Relaxed crystal structures

SrMgIn3 (I-4m2), relaxed in r2SCAN:
{"group": "I-4m2", "cell": {"a": 4.697, "c": 12.68}, "sites": [["Sr", "2a", 0, 0, 0], ["Mg", "2c", 0, 0.5, 0.25], ["In", "2d", 0, 0.5, 0.75], ["In", "4e", 0, 0, 0.389]]}

Sr3In3Ga2 (Cmcm), relaxed in r2SCAN:
{"group": "Cmcm", "cell": {"a": 4.798, "b": 11.684, "c": 16.451}, "sites": [["Sr", "4c", 0, 0.134, 0.25], ["Sr", "8f", 0, 0.4148, 0.1086], ["In", "4c", 0, 0.8391, 0.25], ["In", "8f", 0, 0.1267, 0.0335], ["Ga", "8f", 0, 0.2887, 0.6027]]}

InSnO2 (R-3m), relaxed in r2SCAN:
{"group": "R-3m", "cell": {"a": 3.279, "c": 20.344}, "sites": [["In", "3a", 0, 0, 0], ["Sn", "3b", 0, 0, 0.5], ["O", "6c", 0, 0, 0.3873]]}

In4SbS8 (Cm), relaxed in r2SCAN:
{"group": "Cm", "cell": {"a": 18.47, "b": 3.988, "c": 13.292, "beta": 132.41}, "sites": [["In", "2a", 0, 0, 0], ["In", "2a", 0.0724, 0, 0.5124], ["In", "2a", 0.4085, 0, 0.1516], ["In", "2a", 0.6066, 0, 0.8401], ["Sb", "2a", 0.8136, 0, 0.6026], ["S", "2a", 0.1241, 0, 0.9835], ["S", "2a", 0.133, 0, 0.7398], ["S", "2a", 0.1845, 0, 0.4687], ["S", "2a", 0.4174, 0, 0.6336], ["S", "2a", 0.463, 0, 0.3828], ["S", "2a", 0.544, 0, 0.1493], ["S", "2a", 0.812, 0, 0.0273], ["S", "2a", 0.8258, 0, 0.7925]]}

In4SbS8 (F-43m), relaxed in r2SCAN:
{"group": "F-43m", "cell": {"a": 10.834}, "sites": [["Sb", "4a", 0, 0, 0], ["In", "16e", 0.6124, 0.6124, 0.6124], ["S", "16e", 0.3773, 0.3773, 0.3773], ["S", "16e", 0.8644, 0.8644, 0.8644]]}

In4PS8 (F-43m), relaxed in r2SCAN:
{"group": "F-43m", "cell": {"a": 10.57}, "sites": [["P", "4a", 0, 0, 0], ["In", "16e", 0.6133, 0.6133, 0.6133], ["S", "16e", 0.3742, 0.3742, 0.3742], ["S", "16e", 0.8786, 0.8786, 0.8786]]}
